Relaxed surfaces of Tb3Tm (I4/mmm)

Miller indices refer to the conventional cell with roughly a = 5.0 Å, c = 10.0 Å. A slab's termination, or an adsorbate's site, needn't be the most stable one. Unless it was free, the lattice is the bulk crystal's, which may come from another functional.

A (001) slab (6 Tb and 2 Tm atoms), relaxed in RPBE with the first 4 atoms held:
8
Lattice="5.0911 0 0 0 5.0911 0 0 0 22.9964" pbc="T T F"
Tb 0 0 6.614
Tm 2.546 2.546 6.66
Tb 2.546 0 8.979
Tb 0 2.546 8.979
Tm 0 0 11.56
Tb 2.546 2.546 11.575
Tb 2.546 0 13.927
Tb 0 2.546 13.927

A (001) slab with H added as an adsorbate (1 H, 6 Tb and 2 Tm atoms), relaxed in RPBE with the first 4 atoms held:
9
Lattice="5.0911 0 0 0 5.0911 0 0 0 22.9964" pbc="T T F"
Tb 2.546 0 6.62
Tb 0 2.546 6.62
Tm 0 0 8.979
Tb 2.546 2.546 8.979
Tb 2.546 0.001 11.578
Tb 0 2.546 11.593
Tm 2.546 2.547 13.852
Tb 0 5.086 13.94
H 0 2.565 13.956

A (001) slab with H added as an adsorbate (1 H, 6 Tb and 2 Tm atoms), relaxed in RPBE with the first 4 atoms held:
9
Lattice="5.0911 0 0 0 5.0911 0 0 0 22.9964" pbc="T T F"
Tb 0 0 6.614
Tm 2.546 2.546 6.66
Tb 2.546 0 8.979
Tb 0 2.546 8.979
Tm 0 0.001 11.595
Tb 2.546 2.546 11.598
H 0 0.002 13.936
Tb 2.546 0.001 13.929
Tb 0 2.546 13.929

A (001) slab with H added as an adsorbate (1 H, 6 Tb and 2 Tm atoms), relaxed in RPBE with the first 4 atoms held:
9
Lattice="5.0911 0 0 0 5.0911 0 0 0 22.9964" pbc="T T F"
Tb 2.546 0 6.62
Tb 0 2.546 6.62
Tm 0 0 8.979
Tb 2.546 2.546 8.979
Tb 5.081 2.562 11.567
Tb 2.562 5.081 11.567
Tm 2.644 2.644 14.008
Tb 4.994 4.994 14.056
H 3.776 3.776 15.438

A (001) slab with OH added as an adsorbate (1 H, 1 O, 6 Tb and 2 Tm atoms), relaxed in RPBE with the first 4 atoms held:
10
Lattice="5.0911 0 0 0 5.0911 0 0 0 22.9964" pbc="T T F"
Tb 2.546 0 6.62
Tb 0 2.546 6.62
Tm 0 0 8.979
Tb 2.546 2.546 8.979
Tb 2.573 0.018 11.586
Tb 5.07 2.517 11.578
Tm 2.626 2.451 14.04
Tb 4.986 0.089 14.087
O 3.706 1.323 15.615
H 4.147 1.795 16.341

A (001) slab with OH added as an adsorbate (1 H, 1 O, 6 Tb and 2 Tm atoms), relaxed in RPBE with the first 4 atoms held:
10
Lattice="5.0911 0 0 0 5.0911 0 0 0 22.9964" pbc="T T F"
Tb 0 0 6.614
Tm 2.546 2.546 6.66
Tb 2.546 0 8.979
Tb 0 2.546 8.979
Tm 0.023 0.023 11.559
Tb 2.514 2.514 11.591
Tb 2.448 0.082 14.072
Tb 0.082 2.448 14.072
O 1.277 1.277 15.659
H 0.82 0.82 16.385

A (001) slab with OH added as an adsorbate (1 H, 1 O, 6 Tb and 2 Tm atoms), relaxed in RPBE with the first 4 atoms held:
10
Lattice="5.0911 0 0 0 5.0911 0 0 0 22.9964" pbc="T T F"
Tb 0 0 6.614
Tm 2.546 2.546 6.66
Tb 2.546 0 8.979
Tb 0 2.546 8.979
Tm 0 0 11.55
Tb 2.546 2.546 11.574
Tb 0 2.546 13.931
Tb 2.546 0 14.119
O 2.546 0 16.192
H 2.546 0 17.155

A (100) slab (9 Tb and 3 Tm atoms), relaxed in RPBE:
12
Lattice="5.0911 0 0 0 10.1552 0 0 0 20.4711" pbc="T T F"
Tb 0 0 7.815
Tb 2.546 2.537 7.847
Tb 2.546 7.619 7.847
Tm 0 5.078 7.875
Tm 2.546 0 10.236
Tb 0 2.517 10.236
Tb 2.546 5.078 10.236
Tb 0 7.639 10.236
Tb 2.546 2.537 12.624
Tm 0 5.078 12.596
Tb 2.546 7.619 12.624
Tb 0 0 12.656

A (100) slab with H added as an adsorbate (1 H, 9 Tb and 3 Tm atoms), relaxed in RPBE with the first 8 atoms held:
13
Lattice="5.0911 0 0 0 10.1552 0 0 0 20.4711" pbc="T T F"
Tb 0 0 6.565
Tb 2.546 2.537 6.597
Tm 0 5.078 6.625
Tb 2.546 7.619 6.597
Tm 2.546 0 8.986
Tb 0 2.517 8.986
Tb 2.546 5.078 8.986
Tb 0 7.639 8.986
Tb 0 0 11.382
H 2.546 0.007 11.363
Tb 2.546 2.51 11.357
Tm 0 5.078 11.353
Tb 2.546 7.644 11.356

A (100) slab with H added as an adsorbate (1 H, 9 Tb and 3 Tm atoms), relaxed in RPBE with the first 8 atoms held:
13
Lattice="5.0911 0 0 0 10.1552 0 0 0 20.4711" pbc="T T F"
Tb 0 0 6.565
Tb 2.546 2.537 6.597
Tm 0 5.078 6.625
Tb 2.546 7.619 6.597
Tm 2.546 0 8.986
Tb 0 2.517 8.986
Tb 2.546 5.078 8.986
Tb 0 7.639 8.986
Tb 2.563 7.634 11.358
Tb 5.079 10.132 11.39
Tb 2.433 2.62 11.52
Tm 0.098 5 11.484
H 1.233 3.847 12.894

A (100) slab with H added as an adsorbate (1 H, 9 Tb and 3 Tm atoms), relaxed in RPBE with the first 8 atoms held:
13
Lattice="5.0911 0 0 0 10.1552 0 0 0 20.4711" pbc="T T F"
Tb 0 0 6.565
Tb 2.546 2.537 6.597
Tm 0 5.078 6.625
Tb 2.546 7.619 6.597
Tm 2.546 0 8.986
Tb 0 2.517 8.986
Tb 2.546 5.078 8.986
Tb 0 7.639 8.986
Tm 0.007 5.094 11.322
Tb 2.535 7.595 11.359
Tb 4.983 0.075 11.546
Tb 2.642 2.463 11.528
H 3.796 1.265 12.958

A (100) slab with OH added as an adsorbate (1 H, 1 O, 9 Tb and 3 Tm atoms), relaxed in RPBE with the first 8 atoms held:
14
Lattice="5.0911 0 0 0 10.1552 0 0 0 20.4711" pbc="T T F"
Tb 0 0 6.565
Tb 2.546 2.537 6.597
Tm 0 5.078 6.625
Tb 2.546 7.619 6.597
Tm 2.546 0 8.986
Tb 0 2.517 8.986
Tb 2.546 5.078 8.986
Tb 0 7.639 8.986
Tb 2.558 7.667 11.349
Tb 5.083 10.108 11.38
Tm 0.085 5.042 11.521
Tb 2.422 2.588 11.563
O 1.161 3.865 13.05
H 1.582 4.283 13.819

A (100) slab with OH added as an adsorbate (1 H, 1 O, 9 Tb and 3 Tm atoms), relaxed in RPBE with the first 8 atoms held:
14
Lattice="5.0911 0 0 0 10.1552 0 0 0 20.4711" pbc="T T F"
Tb 0 0 6.565
Tb 2.546 2.537 6.597
Tm 0 5.078 6.625
Tb 2.546 7.619 6.597
Tm 2.546 0 8.986
Tb 0 2.517 8.986
Tb 2.546 5.078 8.986
Tb 0 7.639 8.986
Tm 0.008 5.139 11.31
Tb 2.539 7.559 11.353
Tb 4.981 0.031 11.587
Tb 2.646 2.503 11.57
O 3.772 1.239 13.119
H 4.146 1.617 13.932

A (100) slab with OH added as an adsorbate (1 H, 1 O, 9 Tb and 3 Tm atoms), relaxed in RPBE with the first 8 atoms held:
14
Lattice="5.0911 0 0 0 10.1552 0 0 0 20.4711" pbc="T T F"
Tb 0 0 6.565
Tb 2.546 2.537 6.597
Tm 0 5.078 6.625
Tb 2.546 7.619 6.597
Tm 2.546 0 8.986
Tb 0 2.517 8.986
Tb 2.546 5.078 8.986
Tb 0 7.639 8.986
Tm 0 5.078 11.293
Tb 2.546 2.597 11.384
Tb 2.546 7.559 11.384
Tb 0 0 11.721
O 0 0 13.782
H 0 0 14.745
